Relaxed structures: I41md TaAs(101) on P63mc GaN(10-10)

3 cells of TaAs(101) on 4 of GaN(10-10), with [13-1] along [2-42-3]; the film is strained by +4.6% and +0.5% in the plane and −1.3% along its normal. The learned potential PET-MAD placed the film on the substrate, for up to three pairs of terminations. DFT then relaxed up to 6 Å on each side of the interface, with the rest of the substrate held and the rest of the film rigid, and the same atoms of each slab alone.

The interface (24 As, 56 Ga, 56 N and 24 Ta atoms), relaxed in r2SCAN+rVV10:
160
Lattice="6.3647 5.1828 0 -6.3647 5.1828 0 0 0 44.8" pbc="T T F"
N -3.182 3.224 6.666
N 0 3.224 6.666
N 3.183 3.224 6.666
N 0 8.407 6.666
Ga -3.184 5.015 6.93
Ga -0.001 5.015 6.93
Ga 3.181 5.015 6.93
Ga -0.001 10.198 6.93
Ga -1.59 2.605 7.471
Ga 1.593 2.605 7.471
N -4.774 5.841 7.545
N -1.592 5.841 7.545
N 1.591 5.841 7.545
N 4.773 5.841 7.545
Ga -1.59 7.788 7.471
Ga 1.593 7.788 7.471
N -1.59 3.223 9.391
N 1.592 3.223 9.391
Ga -4.774 5.163 9.445
Ga -1.592 5.163 9.445
Ga 1.59 5.163 9.445
Ga 4.773 5.163 9.445
N -1.59 8.406 9.391
N 1.592 8.406 9.391
N -0.002 0.646 10.309
Ga -3.181 2.606 10.299
Ga 0.001 2.606 10.299
Ga 3.184 2.606 10.299
N -3.184 5.829 10.309
N -0.002 5.829 10.309
N 3.18 5.829 10.309
Ga 0.001 7.788 10.299
Ga 0 0 12.147
N -3.182 3.23 12.147
N 0 3.23 12.147
N 3.182 3.23 12.147
Ga -3.182 5.183 12.147
Ga 0 5.183 12.147
Ga 3.182 5.183 12.147
N 0 8.413 12.147
Ga -1.591 2.591 13.066
Ga 1.591 2.591 13.066
N -4.774 5.822 13.066
N -1.591 5.822 13.066
N 1.591 5.822 13.066
N 4.774 5.822 13.066
Ga -1.591 7.774 13.066
Ga 1.591 7.774 13.066
N -1.591 3.23 14.903
N 1.591 3.23 14.903
Ga -4.774 5.183 14.903
Ga -1.591 5.183 14.903
Ga 1.591 5.183 14.903
Ga 4.774 5.183 14.903
N -1.591 8.413 14.903
N 1.591 8.413 14.903
N 0 0.639 15.822
Ga -3.182 2.591 15.822
Ga 0 2.591 15.822
Ga 3.182 2.591 15.822
N -3.182 5.822 15.822
N 0 5.822 15.822
N 3.182 5.822 15.822
Ga 0 7.774 15.822
Ga 0 0 17.659
N -3.182 3.23 17.659
N 0 3.23 17.659
N 3.182 3.23 17.659
Ga -3.182 5.183 17.659
Ga 0 5.183 17.659
Ga 3.182 5.183 17.659
N 0 8.413 17.659
Ga -1.591 2.591 18.578
Ga 1.591 2.591 18.578
N -4.774 5.822 18.578
N -1.591 5.822 18.578
N 1.591 5.822 18.578
N 4.774 5.822 18.578
Ga -1.591 7.774 18.578
Ga 1.591 7.774 18.578
N -1.598 3.239 20.395
N 1.577 3.229 20.427
Ga -4.783 5.187 20.413
Ga -1.593 5.183 20.412
Ga 1.564 5.178 20.425
Ga 4.762 5.184 20.404
N -1.59 8.419 20.396
N 1.576 8.414 20.408
N -0.018 0.667 21.308
Ga -3.181 2.59 21.303
N -3.179 5.835 21.315
N 3.167 5.825 21.316
Ga -3.166 7.784 21.326
Ga -0.018 7.753 21.316
Ga -0.035 2.62 21.351
N -0.026 5.804 21.39
N 3.209 3.239 23.144
N -3.139 3.252 23.107
Ga -3.15 5.183 23.134
Ga 3.118 5.171 23.139
Ga 6.328 5.179 23.11
N -0.016 8.438 23.112
N -0.072 3.242 23.21
Ga -0.073 5.212 23.285
Ga 1.577 2.562 23.982
N -4.794 5.75 23.986
N 1.563 5.94 24.029
Ga 1.602 7.908 23.994
N 4.749 5.736 24.073
N -1.677 5.921 24.226
Ga -1.631 2.632 24.304
Ga -1.509 7.989 24.279
As -4.674 5.004 25.852
Ta 4.399 5.442 26.007
As 1.818 6.202 25.995
As 1.935 3.061 26.223
Ta -2.238 6.114 26.165
Ta -2.874 3.111 26.628
Ta 0.242 8.23 27.036
Ta 0.227 1.423 27.325
Ta 0.18 4.699 27.319
As -2.144 8.271 28.166
As -2.206 4.827 28.402
As 4.176 6.516 28.383
As -5.622 4.789 29.08
As 0.732 6.518 29.083
As 0.72 3.083 29.253
Ta -3.69 3.072 29.649
Ta 2.706 4.79 29.645
Ta -3.655 6.555 29.662
Ta -0.733 1.322 30.516
Ta -0.728 4.83 30.522
Ta -0.726 8.26 30.451
As 3.203 3.077 31.552
As -3.162 4.805 31.552
As 3.203 6.532 31.552
As -0.248 3.078 32.415
As -0.248 6.533 32.415
As -0.248 9.988 32.415
Ta 1.702 4.808 32.855
Ta -4.663 6.536 32.855
Ta 1.702 8.263 32.855
Ta -1.721 4.805 33.765
Ta 4.644 6.533 33.765
Ta -1.721 8.261 33.765
As 2.171 3.08 34.722
As -4.194 4.808 34.722
As 2.171 6.535 34.722
As -1.231 3.077 35.754
As 5.133 4.804 35.754
As -1.231 6.532 35.754
Ta 0.807 1.353 36.197
Ta 0.807 4.808 36.197
Ta 0.807 8.263 36.197
Ta 3.423 3.077 36.842
Ta -2.941 4.804 36.842
Ta 3.423 6.532 36.842
As 1.309 3.085 38.131
As -5.056 4.812 38.131
As 1.308 6.54 38.131

The strained slab of I41md TaAs(101) alone (24 As and 24 Ta atoms), relaxed in r2SCAN+rVV10:
48
Lattice="6.3647 5.1828 0 -6.3647 5.1828 0 0 0 25.6" pbc="T T F"
As 1.409 3.117 6.555
As -4.956 4.845 6.555
As 1.408 6.572 6.555
Ta -3.302 3.117 7.559
Ta 3.063 4.845 7.559
Ta -3.302 6.572 7.558
Ta 0.281 1.39 8.193
Ta 0.281 4.845 8.193
Ta 0.281 8.3 8.193
As -2.222 4.845 9.142
As 4.143 6.572 9.142
As -2.222 8.3 9.142
As 0.65 3.117 10.095
As -5.715 4.845 10.095
As 0.65 6.572 10.095
Ta -3.751 3.117 10.49
Ta 2.613 4.845 10.49
Ta -3.752 6.572 10.49
Ta -0.862 1.389 11.382
Ta -0.862 4.845 11.382
Ta -0.862 8.3 11.382
As 3.08 3.116 12.434
As -3.285 4.844 12.434
As 3.08 6.572 12.434
As -0.371 3.117 13.297
As -0.371 6.572 13.297
As -0.371 10.027 13.297
Ta 1.579 1.392 13.738
Ta 1.579 4.847 13.738
Ta 1.579 8.302 13.738
Ta -1.844 4.844 14.648
Ta 4.521 6.572 14.648
Ta -1.844 8.3 14.648
As 2.048 3.119 15.604
As -4.317 4.847 15.604
As 2.048 6.574 15.604
As -1.354 3.116 16.636
As 5.01 4.843 16.636
As -1.354 6.571 16.636
Ta 0.684 1.392 17.079
Ta 0.684 4.847 17.079
Ta 0.684 8.302 17.079
Ta 3.3 3.116 17.725
Ta -3.064 4.843 17.725
Ta 3.3 6.571 17.725
As 1.185 3.124 19.014
As -5.179 4.851 19.014
As 1.186 6.579 19.014

The interface (24 As, 56 Ga, 56 N and 24 Ta atoms), relaxed in r2SCAN+rVV10:
160
Lattice="6.3647 5.1828 0 -6.3647 5.1828 0 0 0 44.8" pbc="T T F"
N -3.182 3.224 6.935
N 0 3.224 6.935
N 3.183 3.224 6.935
N 0 8.407 6.935
Ga -3.184 5.015 7.199
Ga -0.001 5.015 7.199
Ga 3.181 5.015 7.199
Ga -0.001 10.198 7.199
Ga -1.59 2.605 7.74
Ga 1.593 2.605 7.74
Ga -1.59 7.788 7.74
Ga 1.593 7.788 7.74
N -4.774 5.841 7.814
N -1.592 5.841 7.814
N 1.591 5.841 7.814
N 4.773 5.841 7.814
N -1.59 3.223 9.66
N 1.592 3.223 9.66
Ga -4.774 5.163 9.714
Ga -1.592 5.163 9.714
Ga 1.59 5.163 9.714
Ga 4.773 5.163 9.714
N -1.59 8.406 9.66
N 1.592 8.406 9.66
N -0.002 0.646 10.578
Ga -3.181 2.606 10.568
Ga 0.001 2.606 10.568
Ga 3.184 2.606 10.568
N -3.184 5.829 10.578
N -0.002 5.829 10.578
N 3.18 5.829 10.578
Ga 0.001 7.788 10.568
Ga 0 0 12.416
N -3.182 3.23 12.416
N 0 3.23 12.416
N 3.182 3.23 12.416
Ga -3.182 5.183 12.416
Ga 0 5.183 12.416
Ga 3.182 5.183 12.416
N 0 8.413 12.416
Ga -1.591 2.591 13.335
Ga 1.591 2.591 13.335
N -4.774 5.822 13.335
N -1.591 5.822 13.335
N 1.591 5.822 13.335
N 4.774 5.822 13.335
Ga -1.591 7.774 13.335
Ga 1.591 7.774 13.335
N -1.591 3.23 15.172
N 1.591 3.23 15.172
Ga -4.774 5.183 15.172
Ga -1.591 5.183 15.172
Ga 1.591 5.183 15.172
Ga 4.774 5.183 15.172
N -1.591 8.413 15.172
N 1.591 8.413 15.172
N 0 0.639 16.091
Ga -3.182 2.591 16.091
Ga 0 2.591 16.091
Ga 3.182 2.591 16.091
N -3.182 5.822 16.091
N 0 5.822 16.091
N 3.182 5.822 16.091
Ga 0 7.774 16.091
Ga 0 0 17.928
N -3.182 3.23 17.928
N 0 3.23 17.928
N 3.182 3.23 17.928
Ga -3.182 5.183 17.928
Ga 0 5.183 17.928
Ga 3.182 5.183 17.928
N 0 8.413 17.928
Ga -1.591 2.591 18.847
Ga 1.591 2.591 18.847
N -4.774 5.822 18.847
N -1.591 5.822 18.847
N 1.591 5.822 18.847
N 4.774 5.822 18.847
Ga -1.591 7.774 18.847
Ga 1.591 7.774 18.847
N -1.593 3.232 20.694
N 1.596 3.24 20.668
Ga -4.753 5.182 20.684
Ga -1.607 5.184 20.699
Ga 1.578 5.194 20.674
Ga 4.793 5.197 20.696
N -1.592 8.419 20.693
N 1.595 8.422 20.669
N 3.175 5.837 21.526
N 0.057 0.642 21.603
Ga 0.022 2.586 21.573
Ga 3.17 2.582 21.582
N -0.027 5.833 21.585
Ga 0.014 7.777 21.578
Ga 3.165 7.778 21.591
N -3.193 5.817 21.677
N 3.146 3.204 23.416
N 0.014 3.267 23.401
Ga 0.035 5.202 23.438
Ga 3.162 5.165 23.374
N 0.067 8.432 23.418
N -3.228 3.296 23.459
Ga -6.322 5.195 23.481
Ga -3.229 5.23 23.564
N 4.767 5.831 24.035
Ga -1.594 2.514 24.108
N 1.62 5.783 24.211
Ga 1.6 7.635 24.317
Ga -1.573 7.876 24.251
Ga 1.562 2.724 24.422
N -1.565 5.903 24.387
N -4.812 5.918 24.618
As 4.825 3.933 26.316
As -1.602 5.624 26.286
As -1.533 2.238 26.44
As -4.895 5.647 26.701
As 1.435 3.837 26.776
As 1.417 7.426 26.858
Ta -3.08 3.904 27.587
Ta 3.316 5.624 27.564
Ta -3.032 7.399 27.598
Ta 0.065 5.633 28.213
Ta 0.097 2.129 28.317
Ta 0.048 9.152 28.28
As -2.35 2.158 29.412
As 4.012 3.935 29.415
As -2.345 5.643 29.384
As 0.58 3.92 30.178
As -5.775 5.63 30.235
As 0.574 7.366 30.169
Ta 2.529 2.188 30.704
Ta -3.832 3.903 30.703
Ta 2.511 5.641 30.713
Ta -0.884 2.187 31.558
Ta -0.884 5.642 31.558
Ta -0.884 9.098 31.558
As 3.033 3.905 32.615
As -3.332 5.633 32.615
As 3.033 7.36 32.615
As -0.495 0.455 33.487
As -0.495 3.91 33.487
As -0.495 7.365 33.487
Ta 1.478 2.183 33.856
Ta 1.478 5.638 33.856
Ta 1.478 9.093 33.856
Ta -1.911 2.181 34.895
Ta 4.454 3.909 34.895
Ta -1.911 5.636 34.895
As 1.952 3.911 35.649
As -4.413 5.638 35.649
As 1.952 7.366 35.649
As -1.423 3.909 36.958
As 4.942 5.636 36.958
As -1.423 7.364 36.958
Ta 0.76 2.183 37.166
Ta 0.76 5.638 37.166
Ta 0.76 9.093 37.166
Ta 2.962 3.91 37.833
Ta -3.403 5.638 37.833
Ta 2.962 7.366 37.833

The strained slab of I41md TaAs(101) alone (24 As and 24 Ta atoms), relaxed in r2SCAN+rVV10:
48
Lattice="6.3647 5.1828 0 -6.3647 5.1828 0 0 0 25.6" pbc="T T F"
As -1.387 2.208 6.985
As -1.387 5.663 6.985
As -1.387 9.118 6.985
As 1.573 3.936 7.729
As -4.792 5.664 7.728
As 1.573 7.391 7.728
Ta -2.881 3.936 8.316
Ta 3.484 5.663 8.316
Ta -2.881 7.391 8.316
Ta 0.095 2.209 9.026
Ta 0.095 5.664 9.026
Ta 0.095 9.119 9.026
As -2.324 2.208 10.204
As 4.041 3.936 10.204
As -2.324 5.663 10.204
As 0.576 0.482 11.013
As 0.576 3.937 11.013
As 0.576 7.392 11.013
Ta 2.543 2.207 11.533
Ta -3.822 3.934 11.533
Ta 2.543 5.662 11.533
Ta -0.876 2.212 12.382
Ta -0.876 5.667 12.382
Ta -0.876 9.122 12.382
As 3.041 3.93 13.438
As -3.324 5.657 13.438
As 3.041 7.385 13.438
As -0.487 0.479 14.311
As -0.487 3.935 14.311
As -0.487 7.39 14.311
Ta 1.486 2.207 14.679
Ta 1.486 5.662 14.679
Ta 1.486 9.117 14.679
Ta -1.902 2.206 15.719
Ta 4.463 3.933 15.719
Ta -1.902 5.661 15.719
As 1.961 3.935 16.473
As -4.404 5.663 16.473
As 1.961 7.391 16.473
As -1.415 3.933 17.781
As 4.95 5.661 17.781
As -1.415 7.389 17.781
Ta 0.769 2.207 17.99
Ta 0.769 5.662 17.99
Ta 0.769 9.117 17.99
Ta 2.971 3.935 18.656
Ta -3.394 5.663 18.656
Ta 2.971 7.39 18.656
